Relaxed surfaces of CsGaTa13Te4 (Pmmm)

Miller indices refer to the conventional cell with roughly a = 4.8 Å, b = 4.8 Å, c = 18.6 Å. A slab's termination, or an adsorbate's site, needn't be the most stable one. Unless it was free, the lattice is the bulk crystal's, which may come from another functional.

A (001) slab (2 Cs, 2 Ga, 26 Ta and 8 Te atoms), relaxed in r2SCAN:
38
Lattice="6.8375 0 0 0.0016 6.8375 0 0 0 34.9389" pbc="T T F"
Cs 0 0 8.44
Te 1.718 1.717 11.228
Te 5.12 1.718 11.248
Te 1.719 5.119 11.248
Te 5.121 5.12 11.228
Ta 0 0 12.809
Ta 3.419 0 12.809
Ta 0.001 3.419 12.809
Ta 3.42 3.419 12.811
Ta 1.71 1.71 14.342
Ta 5.128 1.71 14.346
Ta 1.711 5.128 14.346
Ta 5.129 5.128 14.342
Ta 0 0 15.866
Ta 3.419 0 15.869
Ta 0.001 3.419 15.869
Ta 3.42 3.419 15.875
Ta 1.71 1.709 17.469
Ga 5.129 1.709 17.469
Ga 1.711 5.128 17.469
Ta 5.129 5.128 17.469
Ta 0 0 19.064
Ta 3.419 0 19.07
Ta 0.001 3.419 19.07
Ta 3.42 3.419 19.073
Ta 1.709 1.709 20.597
Ta 5.129 1.709 20.592
Ta 1.71 5.128 20.592
Ta 5.13 5.129 20.597
Ta 0 0 22.128
Ta 3.419 0 22.13
Ta 0.001 3.419 22.13
Ta 3.42 3.419 22.13
Te 1.702 1.701 23.711
Te 5.137 1.7 23.691
Te 1.702 5.137 23.691
Te 5.137 5.136 23.711
Cs 3.42 3.419 26.499

A (001) slab (1 Cs, 1 Ga, 13 Ta and 4 Te atoms), relaxed in r2SCAN with the first 10 atoms held:
19
Lattice="4.8343 0 0 0 4.8354 0 0 0 31.907" pbc="T T F"
Ta 0 0 12.837
Ta 2.417 2.418 12.835
Ga 2.417 0 14.438
Ta 0 2.418 14.438
Ta 0 0 16.038
Ta 2.417 2.418 16.04
Ta 2.417 0 17.563
Ta 0 2.418 17.567
Ta 0 0 19.1
Ta 2.417 2.418 19.101
Te 2.417 0 8.231
Te 0 2.418 8.216
Ta 0 0 9.768
Ta 2.417 2.418 9.769
Ta 2.417 0 11.306
Ta 0 2.418 11.306
Te 2.417 0 20.648
Te 0 2.418 20.663
Cs 0 0 23.544
